Relaxed structures: I-42d ZnGeAs2(100) on F-43m GaAs(100)

1 cell of ZnGeAs2(100) on 4 of GaAs(100), with [010] along [001]; the film is strained by +1.2% and −0.1% in the plane and −0.5% along its normal. The learned potential PET-MAD placed the film on the substrate, for up to three pairs of terminations. DFT then relaxed up to 6 Å on each side of the interface, with the rest of the substrate held and the rest of the film rigid, and the same atoms of each slab alone.

The interface (64 As, 32 Ga, 16 Ge and 16 Zn atoms), relaxed in r2SCAN+rVV10:
128
Lattice="3.9949 3.9949 0 -7.9899 7.9899 0 0 0 57.6" pbc="T T F"
Ga 0.001 -0.001 6.641
Ga -3.994 3.994 6.641
As -0.006 2.286 6.736
As -0.003 5.702 6.735
As -4.001 6.281 6.736
As -3.998 9.697 6.735
Ga 1.994 1.995 8.243
Ga -2.001 5.99 8.243
Ga 1.993 5.991 8.242
Ga -2.002 9.986 8.242
As -2 3.992 9.691
As 1.999 3.991 9.69
As -5.995 7.987 9.691
As -1.996 7.986 9.69
Ga 0 0 11.098
Ga -3.995 3.995 11.098
Ga 0 3.995 11.098
Ga -3.995 7.99 11.098
As 0 1.997 12.511
As -3.995 5.992 12.511
As 0 5.992 12.511
As -3.995 9.987 12.511
Ga -1.998 1.998 13.923
Ga 1.997 1.998 13.923
Ga -5.992 5.992 13.923
Ga -1.998 5.992 13.923
As -1.998 3.995 15.335
As 1.997 3.995 15.335
As -5.992 7.99 15.335
As -1.998 7.99 15.335
Ga 0 0 16.748
Ga -3.995 3.995 16.748
Ga 0 3.995 16.748
Ga -3.995 7.99 16.748
As 0 1.997 18.16
As -3.995 5.992 18.16
As 0 5.992 18.16
As -3.995 9.987 18.16
Ga -1.998 1.998 19.573
Ga 1.998 1.997 19.573
Ga -5.992 5.992 19.573
Ga -1.998 5.992 19.573
As -1.998 3.995 20.985
As 1.997 3.995 20.985
As -5.992 7.99 20.985
As -1.998 7.99 20.985
Ga -3.996 4.001 22.4
Ga 0.002 4.008 22.395
Ga -3.997 7.979 22.396
Ga -3.995 11.981 22.391
As 0.004 1.998 23.794
As -4.001 5.995 23.816
As 0.004 5.999 23.808
As -4.003 9.984 23.803
Ga -1.981 2.052 25.207
Ga -1.995 6.006 25.225
Ga -2.018 9.94 25.222
Ga -6 9.977 25.211
As -2.012 4.013 26.623
As 1.978 4.012 26.619
As -5.993 7.978 26.64
As -1.98 7.981 26.634
Ga -0.053 3.977 28.031
Zn -3.982 4.056 28.028
Ga -3.945 8.018 28.047
Ge -4.02 11.945 28.036
As -4.012 6.019 29.441
As -0.024 6.014 29.434
As -3.986 9.999 29.449
As 0.008 1.973 29.456
Zn -5.988 6.004 30.844
Ge -2.053 5.981 30.84
Ge 1.978 5.994 30.85
Zn -5.948 10.015 30.86
As -2.005 7.988 32.241
As -2.008 3.995 32.25
As 1.992 4.013 32.265
As -5.991 8.002 32.252
Ge 0.006 0.015 33.659
Zn -0.013 4.008 33.66
Ge -3.995 7.997 33.655
Zn -0.018 7.996 33.653
As -0.011 2.011 35.061
As -3.995 5.998 35.061
As -0.004 6.004 35.062
As -3.998 9.998 35.06
Ge -2.004 2.006 36.471
Zn 1.991 2.007 36.464
Zn -5.995 6.005 36.468
Ge -2.001 6.004 36.469
As -2.001 4.006 37.872
As 1.998 4.001 37.874
As -5.997 8.001 37.875
As -2.009 8.003 37.874
Ge -0.003 0.012 39.282
Zn -4.001 4.005 39.277
Zn -0.003 4.007 39.28
Ge -4.001 7.999 39.283
As -0.011 2.011 40.686
As -3.995 5.998 40.686
As -0.004 6.004 40.687
As -3.998 9.998 40.685
Ge -2.004 2.006 42.096
Zn 1.991 2.007 42.089
Zn -5.995 6.005 42.093
Ge -2.001 6.004 42.095
As -2.001 4.006 43.497
As 1.998 4.001 43.499
As -5.997 8.001 43.5
As -2.009 8.003 43.499
Ge -0.003 0.012 44.907
Zn -4.001 4.005 44.902
Zn -0.003 4.007 44.905
Ge -4.001 7.999 44.908
As -4.016 5.965 46.242
As -0.03 6.015 46.302
As -3.99 10.034 46.32
As 0.012 2.001 46.354
Ge -2.061 5.949 47.683
Zn -5.952 6.079 47.715
Zn 2.034 2.206 47.8
Ge 1.959 5.955 47.76
As -2.616 7.99 49.014
As -5.156 8.022 49.053
As -2.315 3.999 49.177
As 2.303 4.115 49.331
Zn 0.003 4.021 49.477
Ge -3.941 7.296 50.967

The strained slab of I-42d ZnGeAs2(100) alone (32 As, 16 Ge and 16 Zn atoms), relaxed in r2SCAN+rVV10:
64
Lattice="3.9949 3.9949 0 -7.9899 7.9899 0 0 0 38.4" pbc="T T F"
Ge 3.073 4.076 7.584
Zn -3.988 3.999 8.956
As -3.885 6.303 9.095
As -0.024 5.671 9.284
As -3.985 10.883 9.428
As -0.031 1.396 9.488
Ge -2.065 5.948 10.69
Zn -5.774 6.055 10.658
Zn 2.07 2.072 10.794
Ge 1.905 5.924 10.803
As -5.938 8.007 12.144
As -2.026 8.011 12.069
As -2.042 3.976 12.151
As 1.914 3.995 12.264
Zn -0.058 8.002 13.53
Ge 0.005 0.013 13.552
Zn -0.105 4.005 13.605
Ge -3.966 8.007 13.564
As -0.015 2.014 14.968
As -3.999 6.002 14.968
As -0.009 6.007 14.969
As -4.002 10.002 14.966
Ge -2.008 2.01 16.377
Zn 1.987 2.011 16.371
Zn -5.999 6.008 16.374
Ge -2.005 6.008 16.376
As -2.005 4.009 17.779
As 1.994 4.004 17.78
As -6.001 8.005 17.781
As -2.013 8.007 17.78
Ge -0.007 0.015 19.189
Zn -4.005 4.008 19.183
Zn -0.007 4.011 19.187
Ge -4.005 8.002 19.19
As -0.015 2.014 20.593
As -3.999 6.002 20.593
As -0.009 6.007 20.594
As -4.002 10.002 20.591
Ge -2.008 2.01 22.002
Zn 1.987 2.011 21.996
Zn -5.999 6.008 22
Ge -2.005 6.008 22.001
As -2.005 4.009 23.404
As 1.994 4.004 23.405
As -6.001 8.005 23.406
As -2.013 8.007 23.405
Ge -0.007 0.015 24.814
Zn -4.005 4.008 24.808
Zn -0.007 4.011 24.812
Ge -4.005 8.002 24.815
As -4.02 5.968 26.148
As -0.034 6.019 26.209
As -3.994 10.037 26.227
As 0.008 2.005 26.261
Ge -2.065 5.952 27.59
Zn -5.956 6.083 27.622
Zn 2.03 2.209 27.706
Ge 1.955 5.958 27.666
As -2.62 7.993 28.921
As -5.16 8.025 28.959
As -2.32 4.002 29.084
As 2.299 4.118 29.237
Zn -0.001 4.025 29.384
Ge -3.945 7.3 30.873

The interface (64 As, 32 Ga, 16 Ge and 16 Zn atoms), relaxed in r2SCAN+rVV10:
128
Lattice="3.9949 3.9949 0 -7.9899 7.9899 0 0 0 60.48" pbc="T T F"
As 0.002 5.972 7.295
As -3.993 9.967 7.295
Ga -1.498 5.989 9.08
Ga 1.494 5.989 9.087
Ga -5.493 9.984 9.08
Ga -2.501 9.984 9.087
As -1.999 3.994 10.406
As 1.998 3.991 10.408
As -5.993 7.989 10.406
As -1.997 7.986 10.408
Ga 0 0.022 11.84
Ga -3.995 4.017 11.84
Ga -0.001 3.974 11.839
Ga -3.996 7.969 11.839
As 0 1.997 13.254
As -3.995 5.992 13.254
As 0 5.992 13.254
As -3.995 9.987 13.254
Ga -1.998 1.998 14.667
Ga 1.997 1.998 14.667
Ga -5.992 5.992 14.667
Ga -1.998 5.992 14.667
As -1.998 3.995 16.079
As 1.997 3.995 16.079
As -5.992 7.99 16.079
As -1.998 7.99 16.079
Ga 0 0 17.492
Ga -3.995 3.995 17.492
Ga 0 3.995 17.492
Ga -3.995 7.99 17.492
As 0 1.997 18.904
As -3.995 5.992 18.904
As 0 5.992 18.904
As -3.995 9.987 18.904
Ga -1.998 1.998 20.317
Ga 1.998 1.997 20.317
Ga -5.992 5.992 20.317
Ga -1.998 5.992 20.317
As -1.998 3.995 21.729
As 1.997 3.995 21.729
As -5.992 7.99 21.729
As -1.998 7.99 21.729
Ga 0 0 23.141
Ga -3.995 3.995 23.141
Ga 0 3.995 23.141
Ga -3.995 7.99 23.141
As 0.004 5.993 24.549
As -4 9.988 24.545
As 0.005 1.996 24.561
As -4.003 5.995 24.559
Ga -1.994 2 25.969
Ga -1.997 5.992 25.955
Ga -5.981 9.995 25.97
Ga -2.017 9.992 25.961
As -1.997 4.004 27.372
As 1.988 3.993 27.395
As -6.002 7.991 27.4
As -1.998 7.997 27.377
Ga 3.982 3.996 28.814
Ga -0.019 4.171 28.812
Ga 0.001 7.825 28.784
Ga -3.989 7.989 28.79
As 0.024 2.067 30.191
As -4.006 5.936 30.212
Ge -4.036 9.97 30.162
Zn 0.087 6.019 30.279
As -1.932 5.985 31.636
As -1.951 1.978 31.672
As 2.005 2.008 31.652
As -2.042 10.019 31.652
Ge -1.996 3.964 33.08
Zn 2.006 3.975 33.081
Zn -5.975 8.042 33.076
Ge -1.991 8 33.065
As 0.006 4.022 34.478
As -7.977 7.983 34.47
As -3.979 8.019 34.47
As -0.001 7.976 34.472
Ge 0.011 2.008 35.877
Zn -3.982 6 35.879
Zn 0.009 5.995 35.902
Ge -3.979 10.002 35.897
As -1.99 2.009 37.289
As -5.977 5.992 37.289
As -1.985 5.999 37.29
As -5.98 9.995 37.288
Ge -1.984 4.003 38.697
Zn 2.012 4.003 38.696
Zn -5.981 7.995 38.692
Ge -1.987 7.995 38.699
As -3.983 4.003 40.1
As 0.015 3.995 40.102
As -7.977 7.996 40.103
As -3.987 8.001 40.102
Ge 0.01 2.002 41.511
Zn -3.981 6.001 41.508
Zn 0.011 5.997 41.505
Ge -3.982 9.995 41.51
As -1.99 2.009 42.914
As -5.977 5.992 42.914
As -1.985 5.999 42.915
As -5.98 9.995 42.913
Ge -1.984 4.003 44.322
Zn 2.012 4.003 44.321
Zn -5.981 7.995 44.317
Ge -1.987 7.995 44.324
As -3.983 4.003 45.725
As 0.015 3.995 45.727
As -7.977 7.996 45.728
As -3.987 8.001 45.727
Ge 0.01 2.002 47.136
Zn -3.981 6.001 47.133
Zn 0.011 5.997 47.13
Ge -3.982 9.995 47.135
As -1.973 5.974 48.53
As 1.971 5.982 48.47
As -5.944 10.003 48.548
As -5.987 6.015 48.582
Ge -2.039 3.942 49.911
Zn 2.086 4.046 49.943
Zn -5.783 8.038 50.028
Ge -2.034 7.963 49.987
As 0.001 3.387 51.242
As 0.034 0.848 51.281
As 0.006 7.683 51.405
As -3.873 8.307 51.559
Zn -3.967 6.007 51.705
Ge -0.692 2.063 53.195

The interface (64 As, 32 Ga, 16 Ge and 16 Zn atoms), relaxed in r2SCAN+rVV10:
128
Lattice="3.9949 3.9949 0 -7.9899 7.9899 0 0 0 60.48" pbc="T T F"
As 0.002 5.972 7.524
As -3.993 9.967 7.524
Ga -1.498 5.989 9.309
Ga 1.494 5.989 9.316
Ga -5.493 9.984 9.309
Ga -2.501 9.984 9.316
As -1.999 3.994 10.636
As 1.998 3.991 10.637
As -5.993 7.989 10.636
As -1.997 7.986 10.637
Ga 0 0.022 12.069
Ga -3.995 4.017 12.069
Ga -0.001 3.974 12.068
Ga -3.996 7.969 12.068
As 0 1.997 13.484
As -3.995 5.992 13.484
As 0 5.992 13.484
As -3.995 9.987 13.484
Ga -1.998 1.998 14.896
Ga 1.997 1.998 14.896
Ga -5.992 5.992 14.896
Ga -1.998 5.992 14.896
As -1.998 3.995 16.309
As 1.997 3.995 16.309
As -5.992 7.99 16.309
As -1.998 7.99 16.309
Ga 0 0 17.721
Ga -3.995 3.995 17.721
Ga 0 3.995 17.721
Ga -3.995 7.99 17.721
As 0 1.997 19.133
As -3.995 5.992 19.133
As 0 5.992 19.133
As -3.995 9.987 19.133
Ga -1.998 1.998 20.546
Ga 1.998 1.997 20.546
Ga -5.992 5.992 20.546
Ga -1.998 5.992 20.546
As -1.998 3.995 21.958
As 1.997 3.995 21.958
As -5.992 7.99 21.958
As -1.998 7.99 21.958
Ga 0 0 23.371
Ga -3.995 3.995 23.371
Ga 0 3.995 23.371
Ga -3.995 7.99 23.371
As 0.031 1.999 24.772
As -3.998 5.974 24.768
As 0.058 5.994 24.775
As -4.069 10.008 24.805
Ga -1.959 6.021 26.135
Ga -2.036 9.991 26.135
Ga -1.917 1.926 26.199
Ga 1.928 2.06 26.309
As -2.029 3.982 27.501
As -2.11 7.985 27.51
As -6.02 7.951 27.587
As 1.871 4.103 27.798
Ga -0.098 7.727 28.813
Ga -4.04 7.775 28.987
Ga -4.018 11.789 28.954
Ga 0.512 5.492 29.63
As -1.185 3.791 29.831
As -4.021 5.705 30.257
As -3.934 9.774 30.398
As 0.029 1.707 30.532
Ge 1.885 5.453 31.754
Zn -1.909 9.677 31.772
Zn -2.349 5.503 31.917
Ge -5.871 9.716 31.856
As -1.931 7.599 33.133
As -1.991 3.491 33.196
As -5.93 7.651 33.194
As 2.051 3.618 33.331
Zn 0.001 3.581 34.626
Ge -3.929 7.6 34.582
Ge 0.024 7.576 34.612
Zn -3.903 11.592 34.647
As 0.039 1.599 36.038
As -3.954 5.598 35.995
As 0.026 5.587 36.026
As -3.94 9.575 36.022
Zn -1.956 5.591 37.427
Ge 2.039 5.59 37.428
Ge -5.954 9.582 37.429
Zn -1.959 9.583 37.423
As -1.964 3.595 38.832
As 2.038 3.592 38.831
As -5.948 7.582 38.832
As -1.958 7.588 38.833
Zn 0.038 3.591 40.236
Ge -3.954 7.588 40.241
Ge 0.038 7.585 40.242
Zn -3.953 11.584 40.239
As 0.04 1.595 41.646
As -3.954 5.59 41.644
As 0.045 5.585 41.645
As -3.962 9.587 41.645
Zn -1.959 9.583 43.048
Zn -1.956 5.591 43.052
Ge 2.039 5.59 43.053
Ge -5.954 9.582 43.054
As -1.964 3.595 44.457
As 2.038 3.592 44.456
As -5.948 7.582 44.458
As -1.958 7.588 44.458
Zn 0.038 3.591 45.861
Ge -3.954 7.588 45.866
Ge 0.038 7.585 45.867
Zn -3.953 11.584 45.864
As 0.04 1.595 47.271
As -3.954 5.59 47.269
As 0.045 5.585 47.27
As -3.962 9.587 47.27
Zn -1.942 9.673 48.594
Zn -1.947 5.517 48.696
Ge 2.059 5.535 48.697
Ge -6.007 9.557 48.734
As -1.875 7.669 49.846
As -2.026 3.492 50.121
As -5.812 7.559 50.142
As 2.042 3.557 50.222
Zn -3.807 10.519 51.13
Zn -0.108 4.243 51.325
Ge -3.703 7.988 51.398
Ge -0.064 7.809 51.469
As -3.304 5.93 52.862
As -0.782 5.919 52.964

The strained slab of I-42d ZnGeAs2(100) alone (32 As, 16 Ge and 16 Zn atoms), relaxed in r2SCAN+rVV10:
64
Lattice="3.9949 3.9949 0 -7.9899 7.9899 0 0 0 35.84" pbc="T T F"
As -4.308 10.417 6.618
As -0.304 0.947 6.736
Ge -6.182 9.692 8.123
Ge 1.623 5.358 8.188
Zn -2.63 9.73 8.235
Zn -0.915 5.449 8.428
As -1.925 7.591 9.309
As -1.925 3.469 9.428
As -5.873 7.654 9.452
As 1.912 3.522 9.738
Ge -3.895 7.559 10.844
Ge 0.061 7.689 10.804
Zn -3.916 11.547 10.858
Zn -0.086 3.582 11.039
As 0.013 1.544 12.316
As -3.956 5.607 12.28
As 0.012 5.682 12.275
As -3.938 9.555 12.278
Zn -1.969 5.584 13.696
Ge 2.026 5.583 13.697
Ge -5.968 9.575 13.698
Zn -1.973 9.576 13.692
As -1.977 3.587 15.101
As 2.025 3.584 15.1
As -5.961 7.575 15.102
As -1.971 7.58 15.102
Zn 0.025 3.583 16.505
Ge -3.967 7.58 16.51
Ge 0.025 7.577 16.511
Zn -3.966 11.576 16.508
As 0.027 1.588 17.915
As -3.967 5.582 17.913
As 0.032 5.577 17.914
As -3.975 9.579 17.914
Zn -1.969 5.584 19.321
Ge 2.026 5.583 19.323
Ge -5.968 9.575 19.324
Zn -1.973 9.576 19.317
As -1.977 3.587 20.727
As 2.025 3.584 20.725
As -5.961 7.575 20.727
As -1.971 7.58 20.728
Zn 0.025 3.583 22.13
Ge -3.967 7.58 22.135
Ge 0.025 7.577 22.136
Zn -3.966 11.576 22.133
As 0.027 1.588 23.54
As -3.967 5.582 23.538
As 0.032 5.577 23.539
As -3.975 9.579 23.539
Zn -1.955 9.666 24.863
Zn -1.96 5.51 24.965
Ge 2.046 5.528 24.966
Ge -6.02 9.549 25.003
As -1.888 7.662 26.115
As -2.039 3.484 26.39
As -5.825 7.551 26.411
As 2.029 3.55 26.491
Zn -3.82 10.511 27.399
Zn -0.121 4.235 27.594
Ge -0.077 7.801 27.738
Ge -3.716 7.981 27.667
As -3.317 5.922 29.131
As -0.795 5.911 29.233
